Relaxed structures from a DFT study of these cases:
- bulk tetragonal (P4mm) PbTiO3; at -3% biaxial strain in its (001) plane
- bulk cubic perovskite SrRuO3; stress-free
- a shorted capacitor of tetragonal (P4mm) PbTiO3 (001) between SrO-ended SrRuO3(001) electrodes; 17 cation planes thick, ending in TiO2, at -3% biaxial strain, cubic perovskite SrRuO3 strained to fit the film, abrupt single-domain model

They can include metastable forms, forms that only their symmetry keeps from distorting, and reference structures, such as a clean host or a free molecule. Many lattices were held, and may come from another functional. Learned potentials proposed many of the starting structures, and made any amorphous part.

A periodic stack of film and electrode (36 O, 8 Pb, 3 Ru, 4 Sr and 9 Ti atoms), relaxed in r2SCAN+rVV10 with its third lattice vector free:
60
Lattice="3.7622 0 0 0 3.7622 0 0 0 51.7443" pbc="T T T"
Pb 0 0 0.187
O 1.881 0 1.899
O 0 1.881 1.899
Ti 1.881 1.881 2.29
O 1.881 1.881 4.088
Pb 0 0 4.563
O 1.881 0 6.274
O 0 1.881 6.274
Ti 1.881 1.881 6.664
O 1.881 1.881 8.461
Pb 0 0 8.933
O 1.881 0 10.64
O 0 1.881 10.64
Ti 1.881 1.881 11.029
O 1.881 1.881 12.825
Pb 0 0 13.302
O 1.881 0 15.012
O 0 1.881 15.012
Ti 1.881 1.881 15.403
O 1.881 1.881 17.2
Pb 0 0 17.68
O 1.881 0 19.391
O 0 1.881 19.391
Ti 1.881 1.881 19.783
O 1.881 1.881 21.58
Pb 0 0 22.056
O 1.881 0 23.764
O 0 1.881 23.764
Ti 1.881 1.881 24.154
O 1.881 1.881 25.951
Pb 0 0 26.421
O 1.881 0 28.125
O 0 1.881 28.125
Ti 1.881 1.881 28.507
O 1.881 1.881 30.315
Pb 0 0 30.747
O 1.881 0 32.48
O 0 1.881 32.48
Ti 1.881 1.881 32.797
O 1.881 1.881 34.597
Sr 0 0 34.947
O 1.881 0 36.657
O 0 1.881 36.657
Ru 1.881 1.881 36.818
O 1.881 1.881 38.806
Sr 0 0 38.929
O 1.881 0 40.873
O 0 1.881 40.873
Ru 1.881 1.881 40.955
O 1.881 1.881 42.932
Sr 0 0 43.088
O 1.881 0 45.03
O 0 1.881 45.03
Ru 1.881 1.881 45.173
O 1.881 1.881 47.08
Sr 0 0 47.563
O 1.881 0 49.25
O 0 1.881 49.25
Ti 1.881 1.881 49.665
O 1.881 1.881 51.459
